Relaxed surfaces of MnPt4 (C2/m)

Miller indices refer to the conventional cell with roughly a = 9.6 Å, b = 5.5 Å, c = 45.4 Å, beta = 94.0°. A slab's termination, or an adsorbate's site, needn't be the most stable one. Unless it was free, the lattice is the bulk crystal's, which may come from another functional.

A (001) slab with H added as an adsorbate (1 H, 16 Mn and 64 Pt atoms, net moment 34.9 μB), relaxed in RPBE with the first 72 atoms held:
81
Lattice="5.6054 0 0 -2.7896 4.862 0 0 0 57.7194" pbc="T T F"
Pt 2.754 0.03 5.905
Pt 5.53 0.044 5.881
Pt 1.331 2.475 5.884
Pt 4.161 2.459 5.905
Mn 4.143 0.847 8.111
Mn -0.059 3.28 8.1
Pt 1.336 0.849 8.158
Pt 2.744 3.28 8.158
Pt -0.078 1.669 10.386
Pt 2.739 1.66 10.423
Pt -1.474 4.1 10.423
Pt 1.33 4.099 10.386
Pt 2.745 0.038 12.709
Mn 5.542 0.037 12.733
Pt 4.149 2.462 12.709
Pt 1.344 2.468 12.752
Pt 4.147 0.844 15.043
Pt -0.055 3.278 15.014
Pt 1.346 0.844 15.053
Pt 2.754 3.274 15.053
Pt -0.056 1.647 17.36
Mn 2.748 1.655 17.356
Pt -1.453 4.088 17.353
Pt 1.359 4.09 17.36
Pt 2.741 0.033 19.632
Mn 5.545 0.035 19.616
Pt 1.346 2.467 19.634
Pt 4.152 2.468 19.632
Pt 1.346 0.843 21.906
Pt 4.15 0.843 21.905
Mn -0.049 3.274 21.919
Pt 2.754 3.275 21.906
Pt -0.051 1.652 24.188
Mn 2.752 1.653 24.189
Pt -1.447 4.084 24.189
Pt 1.357 4.084 24.188
Pt 2.749 0.031 26.469
Mn 5.551 0.031 26.47
Pt 1.354 2.462 26.47
Pt 4.157 2.462 26.469
Pt 4.153 0.841 28.75
Mn -0.045 3.272 28.749
Pt 1.35 0.841 28.75
Pt 2.758 3.272 28.75
Pt -0.048 1.651 31.032
Mn 2.755 1.651 31.03
Pt -1.442 4.081 31.031
Pt 1.36 4.082 31.032
Pt 2.752 0.029 33.313
Mn 5.555 0.029 33.3
Pt 1.357 2.461 33.314
Pt 4.161 2.461 33.313
Pt 1.355 0.836 35.587
Pt 4.161 0.837 35.586
Mn -0.038 3.268 35.603
Pt 2.765 3.271 35.587
Mn 2.759 1.649 37.863
Pt -0.043 1.656 37.859
Pt -1.435 4.078 37.866
Pt 1.358 4.075 37.859
Pt 2.753 0.029 40.167
Pt 5.562 0.025 40.205
Pt 1.359 2.459 40.176
Pt 4.16 2.46 40.167
Pt 1.358 0.841 42.51
Pt 4.162 0.836 42.467
Mn -0.036 3.267 42.486
Pt 2.762 3.266 42.51
Pt -0.021 1.635 44.833
Pt 2.768 1.643 44.796
Pt -1.415 4.066 44.797
Pt 1.388 4.066 44.833
Pt 2.75 0.031 47.079
Mn 5.552 0.032 47.112
Mn 1.352 2.463 47.099
Pt 4.16 2.459 47.058
Pt 2.72 3.293 49.305
Pt 4.123 0.831 49.385
Pt 1.338 0.85 49.356
Pt -0.051 3.304 49.383
H -0.11 1.689 50.287

A (001) slab with H added as an adsorbate (1 H, 16 Mn and 64 Pt atoms, net moment 34.9 μB), relaxed in RPBE with the first 72 atoms held:
81
Lattice="5.6054 0 0 -2.7896 4.862 0 0 0 57.7194" pbc="T T F"
Pt 2.754 0.03 5.905
Pt 5.53 0.044 5.881
Pt 1.331 2.475 5.884
Pt 4.161 2.459 5.905
Mn 4.143 0.847 8.111
Mn -0.059 3.28 8.1
Pt 1.336 0.849 8.158
Pt 2.744 3.28 8.158
Pt -0.078 1.669 10.386
Pt 2.739 1.66 10.423
Pt -1.474 4.1 10.423
Pt 1.33 4.099 10.386
Pt 2.745 0.038 12.709
Mn 5.542 0.037 12.733
Pt 4.149 2.462 12.709
Pt 1.344 2.468 12.752
Pt 4.147 0.844 15.043
Pt -0.055 3.278 15.014
Pt 1.346 0.844 15.053
Pt 2.754 3.274 15.053
Pt -0.056 1.647 17.36
Mn 2.748 1.655 17.356
Pt -1.453 4.088 17.353
Pt 1.359 4.09 17.36
Pt 2.741 0.033 19.632
Mn 5.545 0.035 19.616
Pt 1.346 2.467 19.634
Pt 4.152 2.468 19.632
Pt 1.346 0.843 21.906
Pt 4.15 0.843 21.905
Mn -0.049 3.274 21.919
Pt 2.754 3.275 21.906
Pt -0.051 1.652 24.188
Mn 2.752 1.653 24.189
Pt -1.447 4.084 24.189
Pt 1.357 4.084 24.188
Pt 2.749 0.031 26.469
Mn 5.551 0.031 26.47
Pt 1.354 2.462 26.47
Pt 4.157 2.462 26.469
Pt 4.153 0.841 28.75
Mn -0.045 3.272 28.749
Pt 1.35 0.841 28.75
Pt 2.758 3.272 28.75
Pt -0.048 1.651 31.032
Mn 2.755 1.651 31.03
Pt -1.442 4.081 31.031
Pt 1.36 4.082 31.032
Pt 2.752 0.029 33.313
Mn 5.555 0.029 33.3
Pt 1.357 2.461 33.314
Pt 4.161 2.461 33.313
Pt 1.355 0.836 35.587
Pt 4.161 0.837 35.586
Mn -0.038 3.268 35.603
Pt 2.765 3.271 35.587
Mn 2.759 1.649 37.863
Pt -0.043 1.656 37.859
Pt -1.435 4.078 37.866
Pt 1.358 4.075 37.859
Pt 2.753 0.029 40.167
Pt 5.562 0.025 40.205
Pt 1.359 2.459 40.176
Pt 4.16 2.46 40.167
Pt 1.358 0.841 42.51
Pt 4.162 0.836 42.467
Mn -0.036 3.267 42.486
Pt 2.762 3.266 42.51
Pt -0.021 1.635 44.833
Pt 2.768 1.643 44.796
Pt -1.415 4.066 44.797
Pt 1.388 4.066 44.833
Pt 2.745 0.029 47.062
Mn 5.556 0.029 47.103
Mn 1.356 2.461 47.108
Pt 4.156 2.467 47.062
Pt 4.172 0.83 49.316
Pt 1.346 0.815 49.369
Pt -0.045 3.272 49.397
Pt 2.778 3.289 49.369
H 1.28 2.505 50.288

A (001) slab with H added as an adsorbate (1 H, 16 Mn and 64 Pt atoms, net moment 35 μB), relaxed in RPBE with the first 72 atoms held:
81
Lattice="5.6054 0 0 -2.7896 4.862 0 0 0 57.7194" pbc="T T F"
Pt 2.754 0.03 5.905
Pt 5.53 0.044 5.881
Pt 1.331 2.475 5.884
Pt 4.161 2.459 5.905
Mn 4.143 0.847 8.111
Mn -0.059 3.28 8.1
Pt 1.336 0.849 8.158
Pt 2.744 3.28 8.158
Pt -0.078 1.669 10.386
Pt 2.739 1.66 10.423
Pt -1.474 4.1 10.423
Pt 1.33 4.099 10.386
Pt 2.745 0.038 12.709
Mn 5.542 0.037 12.733
Pt 4.149 2.462 12.709
Pt 1.344 2.468 12.752
Pt 4.147 0.844 15.043
Pt -0.055 3.278 15.014
Pt 1.346 0.844 15.053
Pt 2.754 3.274 15.053
Pt -0.056 1.647 17.36
Mn 2.748 1.655 17.356
Pt -1.453 4.088 17.353
Pt 1.359 4.09 17.36
Pt 2.741 0.033 19.632
Mn 5.545 0.035 19.616
Pt 1.346 2.467 19.634
Pt 4.152 2.468 19.632
Pt 1.346 0.843 21.906
Pt 4.15 0.843 21.905
Mn -0.049 3.274 21.919
Pt 2.754 3.275 21.906
Pt -0.051 1.652 24.188
Mn 2.752 1.653 24.189
Pt -1.447 4.084 24.189
Pt 1.357 4.084 24.188
Pt 2.749 0.031 26.469
Mn 5.551 0.031 26.47
Pt 1.354 2.462 26.47
Pt 4.157 2.462 26.469
Pt 4.153 0.841 28.75
Mn -0.045 3.272 28.749
Pt 1.35 0.841 28.75
Pt 2.758 3.272 28.75
Pt -0.048 1.651 31.032
Mn 2.755 1.651 31.03
Pt -1.442 4.081 31.031
Pt 1.36 4.082 31.032
Pt 2.752 0.029 33.313
Mn 5.555 0.029 33.3
Pt 1.357 2.461 33.314
Pt 4.161 2.461 33.313
Pt 1.355 0.836 35.587
Pt 4.161 0.837 35.586
Mn -0.038 3.268 35.603
Pt 2.765 3.271 35.587
Mn 2.759 1.649 37.863
Pt -0.043 1.656 37.859
Pt -1.435 4.078 37.866
Pt 1.358 4.075 37.859
Pt 2.753 0.029 40.167
Pt 5.562 0.025 40.205
Pt 1.359 2.459 40.176
Pt 4.16 2.46 40.167
Pt 1.358 0.841 42.51
Pt 4.162 0.836 42.467
Mn -0.036 3.267 42.486
Pt 2.762 3.266 42.51
Pt -0.021 1.635 44.833
Pt 2.768 1.643 44.796
Pt -1.415 4.066 44.797
Pt 1.388 4.066 44.833
Pt 2.762 0.011 47.077
Mn 5.559 0.027 47.101
Mn 1.367 2.454 47.088
Pt 4.18 2.461 47.077
Pt 1.293 0.877 49.311
Pt 4.123 0.859 49.333
Pt 2.699 3.304 49.311
Pt -0.086 3.296 49.448
H 0.19 3.136 50.984

A (001) slab (16 Mn and 64 Pt atoms, net moment 34.7 μB), relaxed in RPBE with the first 72 atoms held:
80
Lattice="5.6054 0 0 -2.7896 4.862 0 0 0 57.7194" pbc="T T F"
Pt 2.754 0.03 5.905
Pt 5.53 0.044 5.881
Pt 1.331 2.475 5.884
Pt 4.161 2.459 5.905
Mn 4.143 0.847 8.111
Mn -0.059 3.28 8.1
Pt 1.336 0.849 8.158
Pt 2.744 3.28 8.158
Pt -0.078 1.669 10.386
Pt 2.739 1.66 10.423
Pt -1.474 4.1 10.423
Pt 1.33 4.099 10.386
Pt 2.745 0.038 12.709
Mn 5.542 0.037 12.733
Pt 4.149 2.462 12.709
Pt 1.344 2.468 12.752
Pt 4.147 0.844 15.043
Pt -0.055 3.278 15.014
Pt 1.346 0.844 15.053
Pt 2.754 3.274 15.053
Pt -0.056 1.647 17.36
Mn 2.748 1.655 17.356
Pt -1.453 4.088 17.353
Pt 1.359 4.09 17.36
Pt 2.741 0.033 19.632
Mn 5.545 0.035 19.616
Pt 1.346 2.467 19.634
Pt 4.152 2.468 19.632
Pt 1.346 0.843 21.906
Pt 4.15 0.843 21.905
Mn -0.049 3.274 21.919
Pt 2.754 3.275 21.906
Pt -0.051 1.652 24.188
Mn 2.752 1.653 24.189
Pt -1.447 4.084 24.189
Pt 1.357 4.084 24.188
Pt 2.749 0.031 26.469
Mn 5.551 0.031 26.47
Pt 1.354 2.462 26.47
Pt 4.157 2.462 26.469
Pt 4.153 0.841 28.75
Mn -0.045 3.272 28.749
Pt 1.35 0.841 28.75
Pt 2.758 3.272 28.75
Pt -0.048 1.651 31.032
Mn 2.755 1.651 31.03
Pt -1.442 4.081 31.031
Pt 1.36 4.082 31.032
Pt 2.752 0.029 33.313
Mn 5.555 0.029 33.3
Pt 1.357 2.461 33.314
Pt 4.161 2.461 33.313
Pt 1.355 0.836 35.587
Pt 4.161 0.837 35.586
Mn -0.038 3.268 35.603
Pt 2.765 3.271 35.587
Mn 2.759 1.649 37.863
Pt -0.043 1.656 37.859
Pt -1.435 4.078 37.866
Pt 1.358 4.075 37.859
Pt 2.753 0.029 40.167
Pt 5.562 0.025 40.205
Pt 1.359 2.459 40.176
Pt 4.16 2.46 40.167
Pt 1.358 0.841 42.51
Pt 4.162 0.836 42.467
Mn -0.036 3.267 42.486
Pt 2.762 3.266 42.51
Pt -0.021 1.635 44.833
Pt 2.768 1.643 44.796
Pt -1.415 4.066 44.797
Pt 1.388 4.066 44.833
Pt 2.754 0.029 47.057
Mn 5.557 0.029 47.108
Mn 1.356 2.46 47.096
Pt 4.162 2.459 47.057
Pt 4.167 0.833 49.343
Pt 1.332 0.853 49.321
Pt -0.032 3.264 49.344
Pt 2.739 3.281 49.321
